Relaxed structures from a DFT study of the ligand transfer O* + SF4 → O-SF3* + F*, which hands F to a top W atom (originally bonded to 5 O) on bare monoclinic WO3(001)

They can include metastable forms and reference structures, such as a clean host or a free molecule. Learned potentials proposed many of the starting structures, and made any amorphous part.

A slab (F4O96SW32), relaxed in r2SCAN+rVV10 with the first 64 atoms held:
133
Lattice="10.4162 0 0 -0.0416 10.4161 0 0 0 32.5" pbc="T T F"
O 4.424 1.112 6
O 9.318 1.441 6.007
O 9.612 6.32 6
O 4.089 6.649 6.007
W 4.149 1.048 7.661
W 9.277 1.123 7.662
O 8.126 4.812 7.746
O 2.88 4.854 7.699
W 4.048 6.331 7.662
W 9.336 6.256 7.661
O 2.897 10.02 7.746
O 8.067 10.062 7.699
O 2.665 2.281 7.782
O 5.561 5.127 7.781
O 7.852 7.489 7.782
O 0.332 10.335 7.781
O 7.856 2.3 8.171
O 0.109 2.528 8.24
O 5.28 2.561 8.194
O 0.368 5.108 8.168
O 2.628 7.508 8.171
O 5.297 7.737 8.24
O 0.051 7.769 8.194
O 5.555 10.316 8.168
W 1.564 3.659 8.407
W 6.673 3.763 8.408
W 6.751 8.867 8.407
W 1.444 8.971 8.408
O 9.296 0.739 9.964
O 3.805 1.02 9.976
O 4.067 5.947 9.964
O 8.992 6.228 9.976
O 1.916 3.687 10.095
O 6.723 4.072 10.104
O 7.103 8.895 10.095
O 1.494 9.28 10.104
W 4.215 0.994 11.665
W 9.344 1.102 11.664
O 0.459 2.131 11.727
O 5.624 2.179 11.666
O 8.207 2.538 11.728
O 0.05 4.708 11.725
W 9.402 6.202 11.665
W 4.115 6.31 11.664
O 5.646 7.339 11.727
O 0.395 7.387 11.666
O 2.979 7.746 11.728
O 5.237 9.916 11.725
O 3.039 2.491 12.233
O 5.211 4.751 12.222
O 2.626 5.152 12.223
O 8.226 7.699 12.233
O -0.018 9.959 12.222
O 7.813 10.36 12.223
W 1.601 3.622 12.293
W 6.707 3.693 12.293
O 7.883 5.107 12.284
W 6.788 8.83 12.293
W 1.478 8.902 12.293
O 2.654 10.315 12.284
O 4.554 1.029 13.857
O 9.432 1.367 13.868
O 9.741 6.237 13.857
O 4.203 6.575 13.868
O 6.744 3.252 13.976
O 1.201 3.589 13.988
O 1.515 8.458 13.975
O 6.387 8.796 13.987
W 9.468 0.912 15.547
W 4.151 0.993 15.547
W 4.239 6.122 15.548
O 8.248 9.926 15.542
O 2.716 2.127 15.597
O 3.07 4.714 15.551
O 8.325 4.674 15.63
O 5.748 5.084 15.616
W 9.343 6.201 15.562
O 7.915 7.344 15.622
O 3.099 9.877 15.606
O 0.516 10.289 15.61
O 7.97 2.081 16.117
O 5.292 2.494 16.106
O 0.496 5.122 16.116
O 2.747 7.288 16.121
O 0.079 7.702 16.125
O 5.67 10.339 16.109
O 0.132 2.439 16.185
W 6.825 3.508 16.174
W 1.538 3.616 16.171
O 5.322 7.649 16.182
W 1.606 8.72 16.177
W 6.721 8.834 16.174
O 9.45 0.508 17.717
O 3.832 0.946 17.748
O 4.237 5.736 17.733
O 9.069 6.153 17.764
O 1.979 3.58 17.858
O 6.851 3.858 17.879
O 7.124 8.841 17.864
O 1.681 9.118 17.868
W 9.519 0.83 19.411
W 4.17 0.972 19.439
W 4.3 6.049 19.428
O 0.167 4.668 19.545
W 9.406 6.212 19.473
O 0.475 7.311 19.487
O 0.493 2.023 19.609
O 5.648 2.071 19.636
O 8.334 2.315 19.638
O 5.682 7.251 19.629
O 3.122 7.527 19.68
O 5.322 9.921 19.679
O 8.276 7.598 19.969
O 0.142 9.877 20.045
O 3.084 2.348 20.066
W 6.92 3.482 20.141
W 1.584 3.598 20.112
O 5.369 4.675 20.077
O 2.805 5.02 20.087
O 8.032 4.968 20.055
O 7.992 10.25 20.109
W 1.687 8.683 20.153
W 6.786 8.805 20.159
O 2.827 10.19 20.159
F 9.804 6.158 21.616
O 6.963 3.21 21.819
O 1.217 3.544 21.782
O 1.607 8.345 21.804
O 6.53 8.691 21.825
S 9.447 4.608 22.77
F 8.246 5.431 23.282
F 0.119 5.254 23.644
F 9.215 3.449 23.829

A slab (F4O96SW32), relaxed in r2SCAN+rVV10 with the first 64 atoms held:
133
Lattice="10.4162 0 0 -0.0416 10.4161 0 0 0 32.5" pbc="T T F"
O 4.424 1.112 6
O 9.318 1.441 6.007
O 9.612 6.32 6
O 4.089 6.649 6.007
W 4.149 1.048 7.661
W 9.277 1.123 7.662
O 8.126 4.812 7.746
O 2.88 4.854 7.699
W 4.048 6.331 7.662
W 9.336 6.256 7.661
O 2.897 10.02 7.746
O 8.067 10.062 7.699
O 2.665 2.281 7.782
O 5.561 5.127 7.781
O 7.852 7.489 7.782
O 0.332 10.335 7.781
O 7.856 2.3 8.171
O 0.109 2.528 8.24
O 5.28 2.561 8.194
O 0.368 5.108 8.168
O 2.628 7.508 8.171
O 5.297 7.737 8.24
O 0.051 7.769 8.194
O 5.555 10.316 8.168
W 1.564 3.659 8.407
W 6.673 3.763 8.408
W 6.751 8.867 8.407
W 1.444 8.971 8.408
O 9.296 0.739 9.964
O 3.805 1.02 9.976
O 4.067 5.947 9.964
O 8.992 6.228 9.976
O 1.916 3.687 10.095
O 6.723 4.072 10.104
O 7.103 8.895 10.095
O 1.494 9.28 10.104
W 4.215 0.994 11.665
W 9.344 1.102 11.664
O 0.459 2.131 11.727
O 5.624 2.179 11.666
O 8.207 2.538 11.728
O 0.05 4.708 11.725
W 9.402 6.202 11.665
W 4.115 6.31 11.664
O 5.646 7.339 11.727
O 0.395 7.387 11.666
O 2.979 7.746 11.728
O 5.237 9.916 11.725
O 3.039 2.491 12.233
O 5.211 4.751 12.222
O 2.626 5.152 12.223
O 8.226 7.699 12.233
O -0.018 9.959 12.222
O 7.813 10.36 12.223
W 1.601 3.622 12.293
W 6.707 3.693 12.293
O 7.883 5.107 12.284
W 6.788 8.83 12.293
W 1.478 8.902 12.293
O 2.654 10.315 12.284
O 4.554 1.029 13.857
O 9.432 1.367 13.868
O 9.741 6.237 13.857
O 4.203 6.575 13.868
O 6.74 3.252 13.976
O 1.202 3.589 13.988
O 1.512 8.461 13.977
O 6.391 8.795 13.988
W 9.466 0.917 15.548
W 4.153 0.988 15.548
O 3.069 4.715 15.549
W 4.237 6.125 15.548
O 2.718 2.123 15.602
O 8.324 4.673 15.621
O 5.745 5.085 15.617
W 9.344 6.195 15.561
O 7.916 7.341 15.626
O 3.099 9.874 15.605
O 8.253 9.924 15.55
O 0.517 10.292 15.617
O 7.968 2.083 16.111
O 5.29 2.492 16.113
O 0.495 5.124 16.118
O 2.742 7.29 16.116
O 0.076 7.703 16.128
O 5.677 10.336 16.106
O 0.131 2.441 16.183
W 6.82 3.508 16.173
W 1.542 3.615 16.172
O 5.322 7.65 16.178
W 1.6 8.721 16.176
W 6.726 8.83 16.178
O 9.445 0.533 17.717
O 3.844 0.918 17.745
O 4.23 5.755 17.732
O 9.058 6.14 17.763
O 1.986 3.58 17.853
O 6.857 3.866 17.873
O 7.12 8.826 17.873
O 1.676 9.113 17.875
W 9.507 0.85 19.411
W 4.192 0.96 19.434
W 4.286 6.049 19.431
O 0.167 4.665 19.548
W 9.424 6.164 19.463
O 0.463 7.316 19.471
O 0.493 2.026 19.626
O 5.653 2.068 19.596
O 8.33 2.322 19.652
O 5.672 7.251 19.661
O 3.11 7.538 19.687
O 5.321 9.908 19.709
O 8.289 7.581 20.013
O 0.127 9.879 20.035
O 3.1 2.339 20.064
W 1.605 3.575 20.142
O 5.355 4.672 20.056
O 2.8 5.031 20.085
O 8.022 4.975 20.065
W 1.675 8.697 20.123
O 7.989 10.246 20.093
W 6.913 3.493 20.154
W 6.807 8.782 20.165
O 2.812 10.188 20.155
F 9.856 6.098 21.628
O 6.883 3.191 21.817
O 1.288 3.529 21.8
O 1.532 8.357 21.789
O 6.591 8.696 21.844
S 9.594 7.579 22.81
F 8.327 6.825 23.269
F 0.205 6.841 23.685
F 9.399 8.713 23.918

A slab (F4O96SW32), relaxed in r2SCAN+rVV10 with the first 64 atoms held:
133
Lattice="10.4162 0 0 -0.0416 10.4161 0 0 0 32.5" pbc="T T F"
O 4.424 1.112 6
O 9.318 1.441 6.007
O 9.612 6.32 6
O 4.089 6.649 6.007
W 4.149 1.048 7.661
W 9.277 1.123 7.662
O 8.126 4.812 7.746
O 2.88 4.854 7.699
W 4.048 6.331 7.662
W 9.336 6.256 7.661
O 2.897 10.02 7.746
O 8.067 10.062 7.699
O 2.665 2.281 7.782
O 5.561 5.127 7.781
O 7.852 7.489 7.782
O 0.332 10.335 7.781
O 7.856 2.3 8.171
O 0.109 2.528 8.24
O 5.28 2.561 8.194
O 0.368 5.108 8.168
O 2.628 7.508 8.171
O 5.297 7.737 8.24
O 0.051 7.769 8.194
O 5.555 10.316 8.168
W 1.564 3.659 8.407
W 6.673 3.763 8.408
W 6.751 8.867 8.407
W 1.444 8.971 8.408
O 9.296 0.739 9.964
O 3.805 1.02 9.976
O 4.067 5.947 9.964
O 8.992 6.228 9.976
O 1.916 3.687 10.095
O 6.723 4.072 10.104
O 7.103 8.895 10.095
O 1.494 9.28 10.104
W 4.215 0.994 11.665
W 9.344 1.102 11.664
O 0.459 2.131 11.727
O 5.624 2.179 11.666
O 8.207 2.538 11.728
O 0.05 4.708 11.725
W 9.402 6.202 11.665
W 4.115 6.31 11.664
O 5.646 7.339 11.727
O 0.395 7.387 11.666
O 2.979 7.746 11.728
O 5.237 9.916 11.725
O 3.039 2.491 12.233
O 5.211 4.751 12.222
O 2.626 5.152 12.223
O 8.226 7.699 12.233
O -0.018 9.959 12.222
O 7.813 10.36 12.223
W 1.601 3.622 12.293
W 6.707 3.693 12.293
O 7.883 5.107 12.284
W 6.788 8.83 12.293
W 1.478 8.902 12.293
O 2.654 10.315 12.284
O 4.554 1.029 13.857
O 9.432 1.367 13.868
O 9.741 6.237 13.857
O 4.203 6.575 13.868
O 6.744 3.252 13.976
O 1.202 3.588 13.988
O 1.515 8.459 13.976
O 6.387 8.795 13.987
W 9.468 0.912 15.547
W 4.152 0.992 15.547
W 4.239 6.122 15.548
O 8.249 9.925 15.541
O 2.716 2.125 15.6
O 3.07 4.712 15.55
O 8.325 4.674 15.629
O 5.748 5.085 15.617
W 9.343 6.201 15.562
O 7.915 7.343 15.622
O 3.1 9.877 15.607
O 0.516 10.289 15.611
O 7.969 2.081 16.116
O 5.292 2.495 16.105
O 0.496 5.121 16.115
O 2.747 7.287 16.12
O 0.078 7.702 16.124
O 5.671 10.339 16.106
O 0.131 2.439 16.185
W 6.825 3.508 16.174
W 1.538 3.615 16.171
O 5.322 7.649 16.182
W 1.606 8.72 16.176
W 6.721 8.834 16.172
O 9.447 0.509 17.718
O 3.84 0.944 17.748
O 4.236 5.735 17.732
O 9.07 6.149 17.757
O 1.978 3.58 17.859
O 6.851 3.856 17.88
O 7.122 8.843 17.863
O 1.682 9.116 17.868
W 9.518 0.83 19.412
W 4.172 0.969 19.441
W 4.3 6.05 19.427
O 0.166 4.667 19.541
W 9.408 6.211 19.465
O 0.477 7.31 19.478
O 0.492 2.022 19.607
O 5.647 2.069 19.646
O 8.333 2.314 19.641
O 5.684 7.249 19.625
O 3.122 7.525 19.681
O 5.322 9.918 19.683
O 8.277 7.598 19.957
O 0.141 9.875 20.044
O 3.082 2.345 20.063
W 6.921 3.485 20.145
W 1.586 3.597 20.107
O 5.369 4.675 20.076
O 2.805 5.018 20.083
O 8.034 4.969 20.053
O 7.991 10.25 20.111
W 1.685 8.682 20.155
W 6.789 8.803 20.157
O 2.825 10.186 20.159
F 9.807 6.179 21.604
O 6.969 3.22 21.823
O 1.221 3.546 21.778
O 1.604 8.343 21.805
O 6.537 8.68 21.824
S 9.488 4.638 22.773
F 8.289 5.454 23.305
F 0.173 5.303 23.616
F 9.288 3.487 23.847

A slab (F4O96SW32), relaxed in r2SCAN+rVV10 with the first 64 atoms held:
133
Lattice="10.4162 0 0 -0.0416 10.4161 0 0 0 32.5" pbc="T T F"
O 4.424 1.112 6
O 9.318 1.441 6.007
O 9.612 6.32 6
O 4.089 6.649 6.007
W 4.149 1.048 7.661
W 9.277 1.123 7.662
O 8.126 4.812 7.746
O 2.88 4.854 7.699
W 4.048 6.331 7.662
W 9.336 6.256 7.661
O 2.897 10.02 7.746
O 8.067 10.062 7.699
O 2.665 2.281 7.782
O 5.561 5.127 7.781
O 7.852 7.489 7.782
O 0.332 10.335 7.781
O 7.856 2.3 8.171
O 0.109 2.528 8.24
O 5.28 2.561 8.194
O 0.368 5.108 8.168
O 2.628 7.508 8.171
O 5.297 7.737 8.24
O 0.051 7.769 8.194
O 5.555 10.316 8.168
W 1.564 3.659 8.407
W 6.673 3.763 8.408
W 6.751 8.867 8.407
W 1.444 8.971 8.408
O 9.296 0.739 9.964
O 3.805 1.02 9.976
O 4.067 5.947 9.964
O 8.992 6.228 9.976
O 1.916 3.687 10.095
O 6.723 4.072 10.104
O 7.103 8.895 10.095
O 1.494 9.28 10.104
W 4.215 0.994 11.665
W 9.344 1.102 11.664
O 0.459 2.131 11.727
O 5.624 2.179 11.666
O 8.207 2.538 11.728
O 0.05 4.708 11.725
W 9.402 6.202 11.665
W 4.115 6.31 11.664
O 5.646 7.339 11.727
O 0.395 7.387 11.666
O 2.979 7.746 11.728
O 5.237 9.916 11.725
O 3.039 2.491 12.233
O 5.211 4.751 12.222
O 2.626 5.152 12.223
O 8.226 7.699 12.233
O -0.018 9.959 12.222
O 7.813 10.36 12.223
W 1.601 3.622 12.293
W 6.707 3.693 12.293
O 7.883 5.107 12.284
W 6.788 8.83 12.293
W 1.478 8.902 12.293
O 2.654 10.315 12.284
O 4.554 1.029 13.857
O 9.432 1.367 13.868
O 9.741 6.237 13.857
O 4.203 6.575 13.868
O 6.761 3.22 13.969
O 1.202 3.597 13.987
O 1.534 8.439 13.972
O 6.397 8.805 13.989
W 4.145 0.994 15.541
O 5.772 5.075 15.497
W 4.283 6.113 15.536
W 9.507 0.915 15.56
O 2.71 2.122 15.554
O 3.087 4.718 15.556
O 8.338 4.667 15.617
W 9.347 6.202 15.577
O 7.922 7.348 15.63
O 3.11 9.862 15.576
O 8.259 9.94 15.6
O 0.53 10.285 15.553
O 5.293 2.488 16.091
W 6.835 3.499 16.135
O 0.513 5.115 16.121
O 0.099 7.704 16.089
W 1.629 8.704 16.142
O 5.663 10.335 16.109
O 7.985 2.088 16.173
O 0.146 2.441 16.179
W 1.56 3.624 16.155
O 2.769 7.281 16.18
O 5.328 7.643 16.151
W 6.727 8.845 16.168
O 3.771 0.942 17.709
O 4.456 5.632 17.698
O 9.582 0.516 17.795
O 2.05 3.547 17.829
O 6.762 3.975 17.808
O 9.121 6.168 17.755
O 1.616 9.195 17.822
O 7.053 8.822 17.873
O 7.864 2.071 19.187
O 2.726 7.131 19.176
W 4.042 0.946 19.411
W 9.285 1.054 19.44
O 0.507 5.059 19.427
W 4.304 6.042 19.363
O 0.048 7.8 19.441
O 0.211 2.343 19.492
W 9.249 6.183 19.533
O 5.281 2.417 19.558
O 5.229 7.598 19.679
O 5.568 10.292 19.732
O 8.312 4.606 19.869
O 7.817 7.271 19.901
W 1.693 8.428 19.929
O 3.041 9.835 19.925
W 6.742 3.514 20.028
W 1.526 3.691 20.035
O 8.287 9.906 19.99
O 2.774 2.054 20.11
O 3.133 4.766 20.084
W 6.736 8.859 20.136
O 5.698 5.067 20.162
O 0.553 10.299 20.645
F 9.185 1.404 21.424
F 9.759 6.25 21.365
O 1.802 7.945 21.549
O 6.896 3.061 21.645
O 1.17 3.68 21.687
O 6.548 8.801 21.812
S 0.733 0.57 21.987
F 2.135 0.03 22.464
F 10.304 10.05 22.934

A slab (F4O96SW32), relaxed in r2SCAN+rVV10 with the first 64 atoms held:
133
Lattice="10.4162 0 0 -0.0416 10.4161 0 0 0 32.5" pbc="T T F"
O 4.424 1.112 6
O 9.318 1.441 6.007
O 9.612 6.32 6
O 4.089 6.649 6.007
W 4.149 1.048 7.661
W 9.277 1.123 7.662
O 8.126 4.812 7.746
O 2.88 4.854 7.699
W 4.048 6.331 7.662
W 9.336 6.256 7.661
O 2.897 10.02 7.746
O 8.067 10.062 7.699
O 2.665 2.281 7.782
O 5.561 5.127 7.781
O 7.852 7.489 7.782
O 0.332 10.335 7.781
O 7.856 2.3 8.171
O 0.109 2.528 8.24
O 5.28 2.561 8.194
O 0.368 5.108 8.168
O 2.628 7.508 8.171
O 5.297 7.737 8.24
O 0.051 7.769 8.194
O 5.555 10.316 8.168
W 1.564 3.659 8.407
W 6.673 3.763 8.408
W 6.751 8.867 8.407
W 1.444 8.971 8.408
O 9.296 0.739 9.964
O 3.805 1.02 9.976
O 4.067 5.947 9.964
O 8.992 6.228 9.976
O 1.916 3.687 10.095
O 6.723 4.072 10.104
O 7.103 8.895 10.095
O 1.494 9.28 10.104
W 4.215 0.994 11.665
W 9.344 1.102 11.664
O 0.459 2.131 11.727
O 5.624 2.179 11.666
O 8.207 2.538 11.728
O 0.05 4.708 11.725
W 9.402 6.202 11.665
W 4.115 6.31 11.664
O 5.646 7.339 11.727
O 0.395 7.387 11.666
O 2.979 7.746 11.728
O 5.237 9.916 11.725
O 3.039 2.491 12.233
O 5.211 4.751 12.222
O 2.626 5.152 12.223
O 8.226 7.699 12.233
O -0.018 9.959 12.222
O 7.813 10.36 12.223
W 1.601 3.622 12.293
W 6.707 3.693 12.293
O 7.883 5.107 12.284
W 6.788 8.83 12.293
W 1.478 8.902 12.293
O 2.654 10.315 12.284
O 4.554 1.029 13.857
O 9.432 1.367 13.868
O 9.741 6.237 13.857
O 4.203 6.575 13.868
O 6.762 3.22 13.969
O 1.202 3.597 13.987
O 1.534 8.439 13.972
O 6.397 8.805 13.989
W 4.145 0.995 15.541
O 5.772 5.075 15.497
W 4.282 6.113 15.536
W 9.507 0.915 15.56
O 2.71 2.122 15.554
O 3.087 4.718 15.555
O 8.338 4.667 15.618
W 9.347 6.202 15.577
O 7.922 7.348 15.63
O 3.11 9.863 15.576
O 8.258 9.94 15.599
O 0.53 10.285 15.553
O 5.293 2.488 16.091
W 6.835 3.5 16.135
O 0.513 5.115 16.121
O 0.099 7.704 16.089
W 1.629 8.705 16.143
O 5.663 10.335 16.109
O 7.984 2.088 16.173
O 0.145 2.442 16.178
W 1.56 3.623 16.155
O 2.769 7.281 16.18
O 5.328 7.643 16.151
W 6.727 8.845 16.168
O 3.771 0.943 17.709
O 4.456 5.632 17.698
O 9.58 0.516 17.793
O 2.05 3.546 17.829
O 6.761 3.975 17.808
O 9.122 6.169 17.755
O 1.617 9.195 17.823
O 7.054 8.821 17.872
O 7.862 2.071 19.185
O 2.728 7.131 19.177
W 4.044 0.948 19.411
W 9.282 1.055 19.438
O 0.508 5.06 19.426
W 4.303 6.042 19.362
O 0.05 7.801 19.442
O 0.21 2.344 19.491
W 9.251 6.186 19.533
O 5.281 2.417 19.559
O 5.231 7.597 19.678
O 5.57 10.292 19.73
O 8.313 4.607 19.868
O 7.819 7.271 19.902
W 1.696 8.43 19.93
O 3.045 9.834 19.925
W 6.744 3.517 20.028
W 1.525 3.69 20.034
O 8.288 9.906 19.989
O 2.773 2.052 20.109
O 3.134 4.764 20.082
W 6.736 8.859 20.136
O 5.698 5.067 20.163
O 0.555 10.296 20.645
F 9.185 1.404 21.423
F 9.762 6.25 21.365
O 1.805 7.944 21.549
O 6.899 3.062 21.644
O 1.169 3.679 21.686
O 6.547 8.802 21.811
S 0.736 0.569 21.984
F 2.138 0.029 22.462
F 10.308 10.05 22.934

A slab (F4O96SW32), relaxed in r2SCAN+rVV10 with the first 64 atoms held:
133
Lattice="10.4162 0 0 -0.0416 10.4161 0 0 0 32.5" pbc="T T F"
O 4.424 1.112 6
O 9.318 1.441 6.007
O 9.612 6.32 6
O 4.089 6.649 6.007
W 4.149 1.048 7.661
W 9.277 1.123 7.662
O 8.126 4.812 7.746
O 2.88 4.854 7.699
W 4.048 6.331 7.662
W 9.336 6.256 7.661
O 2.897 10.02 7.746
O 8.067 10.062 7.699
O 2.665 2.281 7.782
O 5.561 5.127 7.781
O 7.852 7.489 7.782
O 0.332 10.335 7.781
O 7.856 2.3 8.171
O 0.109 2.528 8.24
O 5.28 2.561 8.194
O 0.368 5.108 8.168
O 2.628 7.508 8.171
O 5.297 7.737 8.24
O 0.051 7.769 8.194
O 5.555 10.316 8.168
W 1.564 3.659 8.407
W 6.673 3.763 8.408
W 6.751 8.867 8.407
W 1.444 8.971 8.408
O 9.296 0.739 9.964
O 3.805 1.02 9.976
O 4.067 5.947 9.964
O 8.992 6.228 9.976
O 1.916 3.687 10.095
O 6.723 4.072 10.104
O 7.103 8.895 10.095
O 1.494 9.28 10.104
W 4.215 0.994 11.665
W 9.344 1.102 11.664
O 0.459 2.131 11.727
O 5.624 2.179 11.666
O 8.207 2.538 11.728
O 0.05 4.708 11.725
W 9.402 6.202 11.665
W 4.115 6.31 11.664
O 5.646 7.339 11.727
O 0.395 7.387 11.666
O 2.979 7.746 11.728
O 5.237 9.916 11.725
O 3.039 2.491 12.233
O 5.211 4.751 12.222
O 2.626 5.152 12.223
O 8.226 7.699 12.233
O -0.018 9.959 12.222
O 7.813 10.36 12.223
W 1.601 3.622 12.293
W 6.707 3.693 12.293
O 7.883 5.107 12.284
W 6.788 8.83 12.293
W 1.478 8.902 12.293
O 2.654 10.315 12.284
O 4.554 1.029 13.857
O 9.432 1.367 13.868
O 9.741 6.237 13.857
O 4.203 6.575 13.868
O 6.768 3.224 13.97
O 1.19 3.59 13.984
O 1.54 8.442 13.972
O 6.395 8.8 13.989
W 4.148 1 15.541
O 2.706 2.113 15.549
O 3.077 4.714 15.515
O 5.767 5.078 15.499
W 4.27 6.104 15.533
O 0.533 10.288 15.548
W 9.502 0.905 15.559
O 8.339 4.674 15.63
W 9.35 6.21 15.576
O 7.918 7.347 15.628
O 3.117 9.861 15.591
O 8.256 9.936 15.599
O 5.294 2.493 16.071
W 6.838 3.504 16.131
W 1.551 3.622 16.139
O 0.512 5.121 16.112
O 0.097 7.715 16.083
O 5.668 10.331 16.112
O 7.982 2.09 16.176
O 0.143 2.438 16.191
O 2.761 7.277 16.189
O 5.321 7.635 16.163
W 1.633 8.713 16.152
W 6.718 8.834 16.177
O 3.821 0.97 17.708
O 4.407 5.58 17.693
O 9.575 0.481 17.783
O 2.08 3.576 17.798
O 6.743 3.976 17.805
O 9.157 6.209 17.762
O 1.618 9.209 17.83
O 7.052 8.794 17.882
O 8.344 2.478 19.133
O 3.283 7.601 19.15
W 4.184 1.039 19.393
W 9.357 1.065 19.427
O 5.731 2.046 19.45
O 0.228 4.679 19.382
W 4.312 5.961 19.369
O 0.53 7.442 19.42
O 0.623 1.966 19.487
W 9.446 6.272 19.519
O 5.298 9.933 19.75
O 5.671 7.205 19.806
O 8.033 4.986 19.936
O 8.291 7.64 19.95
O 7.994 10.258 19.93
O 3.204 2.431 20.041
W 1.525 3.551 20.001
W 6.895 3.557 20.009
O 2.816 5.128 19.984
W 1.963 8.547 19.952
O 2.767 10.243 20.027
W 6.732 8.79 20.143
O 5.357 4.624 20.155
O 0.13 9.75 20.688
F 9.443 1.472 21.38
F 9.903 6.086 21.364
O 2.213 8.034 21.547
O 7.093 3.037 21.604
O 1.238 3.548 21.661
O 6.665 8.803 21.833
S 9.946 9.802 22.068
F 10.267 8.38 22.621
F 0.682 0.095 22.903

A slab (F4O96SW32), relaxed in r2SCAN+rVV10 with the first 64 atoms held:
133
Lattice="10.4162 0 0 -0.0416 10.4161 0 0 0 32.5" pbc="T T F"
O 4.424 1.112 6
O 9.318 1.441 6.007
O 9.612 6.32 6
O 4.089 6.649 6.007
W 4.149 1.048 7.661
W 9.277 1.123 7.662
O 8.126 4.812 7.746
O 2.88 4.854 7.699
W 4.048 6.331 7.662
W 9.336 6.256 7.661
O 2.897 10.02 7.746
O 8.067 10.062 7.699
O 2.665 2.281 7.782
O 5.561 5.127 7.781
O 7.852 7.489 7.782
O 0.332 10.335 7.781
O 7.856 2.3 8.171
O 0.109 2.528 8.24
O 5.28 2.561 8.194
O 0.368 5.108 8.168
O 2.628 7.508 8.171
O 5.297 7.737 8.24
O 0.051 7.769 8.194
O 5.555 10.316 8.168
W 1.564 3.659 8.407
W 6.673 3.763 8.408
W 6.751 8.867 8.407
W 1.444 8.971 8.408
O 9.296 0.739 9.964
O 3.805 1.02 9.976
O 4.067 5.947 9.964
O 8.992 6.228 9.976
O 1.916 3.687 10.095
O 6.723 4.072 10.104
O 7.103 8.895 10.095
O 1.494 9.28 10.104
W 4.215 0.994 11.665
W 9.344 1.102 11.664
O 0.459 2.131 11.727
O 5.624 2.179 11.666
O 8.207 2.538 11.728
O 0.05 4.708 11.725
W 9.402 6.202 11.665
W 4.115 6.31 11.664
O 5.646 7.339 11.727
O 0.395 7.387 11.666
O 2.979 7.746 11.728
O 5.237 9.916 11.725
O 3.039 2.491 12.233
O 5.211 4.751 12.222
O 2.626 5.152 12.223
O 8.226 7.699 12.233
O -0.018 9.959 12.222
O 7.813 10.36 12.223
W 1.601 3.622 12.293
W 6.707 3.693 12.293
O 7.883 5.107 12.284
W 6.788 8.83 12.293
W 1.478 8.902 12.293
O 2.654 10.315 12.284
O 4.554 1.029 13.857
O 9.432 1.367 13.868
O 9.741 6.237 13.857
O 4.203 6.575 13.868
O 6.74 3.251 13.974
O 1.192 3.583 13.984
O 1.515 8.454 13.972
O 6.395 8.793 13.995
W 9.467 0.912 15.546
W 4.141 0.992 15.543
O 3.076 4.694 15.514
W 4.22 6.109 15.544
O 8.258 9.914 15.539
O 2.697 2.103 15.56
O 8.326 4.667 15.629
O 5.744 5.089 15.621
W 9.35 6.192 15.581
O 7.915 7.336 15.625
O 3.112 9.86 15.584
O 0.521 10.295 15.597
O 7.96 2.075 16.1
O 5.28 2.491 16.088
O 0.518 5.115 16.11
O 2.745 7.282 16.116
O 0.083 7.708 16.114
W 6.718 8.824 16.136
O 5.689 10.329 16.097
O 0.127 2.437 16.199
W 6.818 3.505 16.162
W 1.543 3.601 16.162
O 5.327 7.655 16.171
W 1.605 8.725 16.163
O 9.434 0.522 17.703
O 3.829 0.931 17.703
O 4.205 5.752 17.715
O 2.062 3.549 17.822
O 9.135 6.121 17.763
O 1.675 9.153 17.847
O 6.828 3.836 17.866
O 7.129 8.821 17.864
W 4.239 0.861 19.382
W 9.519 0.906 19.384
O 0.241 4.564 19.429
W 4.247 6.089 19.408
O 0.517 7.311 19.403
O 0.561 1.986 19.538
W 9.565 6.021 19.496
O 5.328 9.843 19.506
O 5.665 2.026 19.597
O 8.35 2.314 19.633
O 5.709 7.215 19.613
O 3.126 7.548 19.634
O 8.304 7.587 19.904
W 6.93 8.708 19.927
O 8.022 4.938 19.984
O 7.952 10.242 20.044
O 3.165 2.306 20.1
W 1.729 3.491 20.129
W 6.852 3.521 20.132
O 5.338 4.677 20.066
O 2.807 5.023 20.09
W 1.606 8.709 20.122
O 0.094 9.892 20.08
O 2.824 10.183 20.12
F 9.801 6.149 21.39
O 6.541 8.781 21.723
O 6.884 3.18 21.79
O 1.297 3.453 21.758
O 1.582 8.337 21.765
F 5.528 0.31 22.471
S 6.886 10.134 22.853
F 7.089 0.893 23.964
F 6.483 9.154 23.985
